Relaxed structures: R-3m NiCl2(0001) on R-3 CrCl3(0001)

3 cells of NiCl2(0001) on 1 of CrCl3(0001), with [01-10] along [2-1-10]; the film is strained by −0.3% and −0.3% in the plane and +0.3% along its normal. The learned potential PET-MAD placed the film on the substrate, for up to three pairs of terminations. DFT then relaxed up to 6 Å on each side of the interface, with the rest of the substrate held and the rest of the film rigid, and the same atoms of each slab alone.

The interface (48 Cl, 8 Cr and 12 Ni atoms), relaxed in r2SCAN+rVV10:
68
Lattice="5.9515 0 0 2.9758 5.1542 0 0 0 56" pbc="T T F"
Cl 1.925 0.096 6.588
Cl 4.906 1.619 6.588
Cl 2.096 3.439 6.588
Cr 0 0 7.922
Cr 2.976 1.718 7.917
Cl 4.021 0.099 9.251
Cl 1.051 1.622 9.251
Cl 3.855 3.433 9.251
Cl 5.072 1.721 12.323
Cl 7.877 3.532 12.323
Cl 4.906 5.055 12.323
Cr 0 0 13.652
Cr 5.952 3.436 13.656
Cl 6.831 1.715 14.985
Cl 4.021 3.535 14.985
Cl 7.002 5.059 14.985
Cl 2.096 0.003 18.057
Cl 4.901 1.814 18.057
Cl 1.93 3.337 18.057
Cr 2.976 1.718 19.391
Cr 5.952 3.436 19.386
Cl 6.997 1.817 20.72
Cl 4.027 3.34 20.72
Cl 6.831 5.151 20.72
Cl 1.925 0.096 23.791
Cl 4.906 1.619 23.791
Cl 2.096 3.439 23.791
Cr 0 0 25.125
Cr 2.976 1.718 25.12
Cl 4.021 0.099 26.454
Cl 1.051 1.622 26.454
Cl 3.855 3.433 26.454
Cl 2.995 1.417 29.617
Cl 5.971 3.135 29.617
Cl 2.995 4.853 29.617
Ni 1.012 1.417 30.94
Ni 3.987 3.135 30.94
Ni 6.963 4.853 30.94
Cl 4.979 1.417 32.263
Cl 2.003 3.135 32.263
Cl 4.979 4.853 32.263
Cl 1.012 1.417 35.333
Cl 3.987 3.135 35.333
Cl 6.963 4.853 35.333
Ni 4.979 1.417 36.656
Ni 2.003 3.135 36.656
Ni 4.979 4.853 36.656
Cl 2.995 1.417 37.979
Cl 5.971 3.135 37.979
Cl 2.995 4.853 37.979
Cl 4.979 1.417 41.05
Cl 2.003 3.135 41.05
Cl 4.979 4.853 41.05
Ni 2.995 1.417 42.373
Ni 5.971 3.135 42.373
Ni 2.995 4.853 42.373
Cl 1.012 1.417 43.696
Cl 3.987 3.135 43.696
Cl 6.963 4.853 43.696
Cl 2.995 1.417 46.766
Cl 5.971 3.135 46.766
Cl 2.995 4.853 46.766
Ni 1.012 1.417 48.089
Ni 3.987 3.135 48.089
Ni 6.963 4.853 48.089
Cl 4.979 1.417 49.412
Cl 2.003 3.135 49.412
Cl 4.979 4.853 49.412

The strained slab of R-3m NiCl2(0001) alone (24 Cl and 12 Ni atoms), relaxed in r2SCAN+rVV10:
36
Lattice="5.9515 0 0 2.9758 5.1542 0 0 0 33.6" pbc="T T F"
Cl 2.995 1.417 6.903
Cl 5.971 3.135 6.903
Cl 2.995 4.853 6.903
Ni 1.012 1.417 8.226
Ni 3.987 3.135 8.226
Ni 6.963 4.853 8.226
Cl 4.979 1.417 9.549
Cl 2.003 3.135 9.549
Cl 4.979 4.853 9.549
Cl 1.012 1.417 12.619
Cl 3.987 3.135 12.619
Cl 6.963 4.853 12.619
Ni 4.979 1.417 13.942
Ni 2.003 3.135 13.942
Ni 4.979 4.853 13.942
Cl 2.995 1.417 15.265
Cl 5.971 3.135 15.265
Cl 2.995 4.853 15.265
Cl 4.979 1.417 18.335
Cl 2.003 3.135 18.335
Cl 4.979 4.853 18.335
Ni 2.995 1.417 19.658
Ni 5.971 3.135 19.658
Ni 2.995 4.853 19.658
Cl 1.012 1.417 20.981
Cl 3.987 3.135 20.981
Cl 6.963 4.853 20.981
Cl 2.995 1.417 24.051
Cl 5.971 3.135 24.051
Cl 2.995 4.853 24.051
Ni 1.012 1.417 25.374
Ni 3.987 3.135 25.374
Ni 6.963 4.853 25.374
Cl 4.979 1.417 26.697
Cl 2.003 3.135 26.697
Cl 4.979 4.853 26.697
